Relaxed point defects in MgZrN2 (P3m1)

Each is one defect in a periodic cell, named by the atoms that it adds and removes. Nearby atoms may have rearranged, and its site needn't be the most stable one. Unless it was free, the lattice is the bulk crystal's, which may come from another functional.

One N vacancy (Mg16N31Zr16, net moment 1 μB), relaxed in r2SCAN:
63
Lattice="8.2071 -2.843 5.4443 8.2071 -2.843 -5.4443 1.6414 8.5291 -5.4443" pbc="T T T"
Zr 8.164 4.713 -8.539
Zr 11.537 4.714 -8.54
N 8.214 2.855 -7.526
N 11.486 2.855 -7.529
N 6.58 5.686 -7.526
Mg 9.845 5.684 -5.589
Mg 9.866 0.006 -5.509
Mg 8.208 2.857 -5.504
Mg 11.487 2.861 -5.505
Mg 14.767 2.856 -5.505
Mg 6.578 5.68 -5.504
N 6.56 -1.89 -4.45
N 9.861 -1.888 -4.452
N 8.209 0.929 -4.457
N 4.922 0.952 -4.46
N 11.499 0.961 -4.46
N 14.797 0.962 -4.456
N 3.286 3.786 -4.46
N 6.561 3.788 -4.455
N 13.126 3.79 -4.459
N 1.643 6.626 -4.45
N 4.909 6.644 -4.457
N 9.843 3.784 -4.442
Zr 4.927 -0.948 -3.056
Zr 8.209 -0.895 -3.095
Zr 11.488 -0.949 -3.053
Zr 3.281 1.894 -3.053
Zr 1.642 4.741 -3.056
Zr 8.217 4.744 -3.055
Zr 11.486 4.748 -3.057
Zr 14.773 -0.957 -3.046
Zr 6.561 1.9 -3.045
Zr 9.853 1.906 -3.048
Zr 13.124 1.9 -3.046
Zr 4.926 4.732 -3.045
N 11.479 -2.843 -2.084
N 14.773 -2.841 -2.073
N 3.283 0 -2.082
N 6.574 -0.009 -2.085
N 9.844 -0.01 -2.084
N 13.135 0.002 -2.081
N 1.642 2.843 -2.082
N 4.925 2.844 -2.07
N 8.205 2.841 -2.078
N 11.492 2.842 -2.073
N 6.563 5.686 -2.078
Mg 11.475 -2.847 -0.06
Mg 14.76 -2.841 -0.058
Mg 3.297 0.012 -0.064
Mg 6.579 -0.012 -0.061
Mg 9.838 -0.011 -0.06
Mg 13.127 -0.002 -0.057
Mg 8.215 2.831 -0.061
Mg 11.486 2.831 -0.058
Mg 4.931 2.847 -0.048
N 6.557 -1.896 1.002
N 9.845 -1.897 1.002
N 4.94 0.949 0.984
N 8.204 0.944 0.985
Zr 8.213 -0.956 2.388
Zr 4.935 -0.949 2.396
N 8.207 -2.843 3.377
Mg 8.21 -2.841 5.412
